Relaxed point defects in Sm2Zr2O7 (Fd-3m)

Each is one defect in a periodic cell, named by the atoms that it adds and removes. Nearby atoms may have rearranged, and its site needn't be the most stable one. Unless it was free, the lattice is the bulk crystal's, which may come from another functional.

Zr in place of one Sm atom (O56Sm15Zr17, charge +1), loosely relaxed in r2SCAN:
88
Lattice="0 10.6195 0 -10.6195 0 0 0 0 10.6195" pbc="T T T"
Zr -2.635 2.619 0.012
Zr -7.985 7.965 0.001
Sm -7.945 2.763 0.077
Sm -2.595 8.066 0.148
O -1.308 3.97 0.875
O -6.708 9.347 0.892
O -9.44 1.225 1.117
O -9.457 9.001 1.171
O -6.224 1.383 1.265
O -3.985 3.597 1.301
O -9.275 4.379 1.32
O -0.877 6.648 1.31
O -7.112 6.695 1.344
O -3.963 6.671 1.327
O -4.045 9.721 1.373
O -1.94 1.42 1.502
O -6.634 4.014 1.749
O -1.513 9.18 1.963
Sm -8.018 0.02 2.633
Sm -0.147 2.562 2.602
Zr -5.303 2.666 2.643
Zr -0.007 7.993 2.638
Zr -2.736 0 2.735
Zr -7.971 5.33 2.667
Sm -2.683 5.312 2.687
Sm -5.33 7.968 2.67
O -9.289 6.671 3.583
O -4.051 1.336 3.682
O -6.7 1.754 3.905
O -9.669 9.325 3.933
O -6.689 9.321 3.943
O -1.376 0.903 4.047
O -1.336 3.946 3.971
O -8.889 4.045 4.014
O -4.382 3.996 3.963
O -6.63 6.252 3.981
O -1.305 7.003 3.987
O -3.689 9.286 4.051
O -9.343 1.357 4.307
O -3.97 6.624 4.376
Sm -10.592 5.317 5.227
Zr -10.61 0 5.318
Sm -5.316 0.004 5.288
Sm -2.671 2.643 5.336
Zr -7.986 2.671 5.255
Zr -5.315 5.308 5.312
Zr -2.648 7.95 5.298
Sm -7.983 7.98 5.294
O -6.658 3.988 6.204
O -1.277 9.243 6.214
O -7.022 1.335 6.573
O -3.984 4.367 6.628
O -9.302 6.622 6.632
O -1.751 6.611 6.637
O -9.23 9.715 6.587
O -3.954 1.28 6.675
O -0.9 1.278 6.707
O -9.292 3.508 6.652
O -6.21 6.627 6.655
O -3.902 8.856 6.706
O -6.578 9.283 7.014
O -1.346 3.931 7.104
Sm -7.934 5.31 7.944
Sm -0.076 7.858 7.948
Zr -7.858 10.618 7.859
Sm -5.283 2.637 7.972
Zr -10.618 2.667 7.971
Zr -2.672 5.295 7.968
Zr -5.266 7.944 7.986
Sm -2.651 10.567 8.002
O -9.265 1.259 8.875
O -4.028 6.566 8.884
O -6.579 0.907 9.222
O -3.57 3.943 9.287
O -9.663 3.968 9.298
O -6.621 3.987 9.305
O -1.329 6.245 9.278
O -6.663 7.113 9.29
O -4.316 9.258 9.339
O -8.894 9.386 9.279
O -1.119 9.401 9.439
O -1.136 1.605 9.471
O -3.922 1.289 9.665
O -9.309 6.664 9.658
Zr -10.263 0.037 10.235
Zr -5.314 0.002 10.607
Zr -10.612 5.31 10.609
Sm -5.228 5.306 10.592
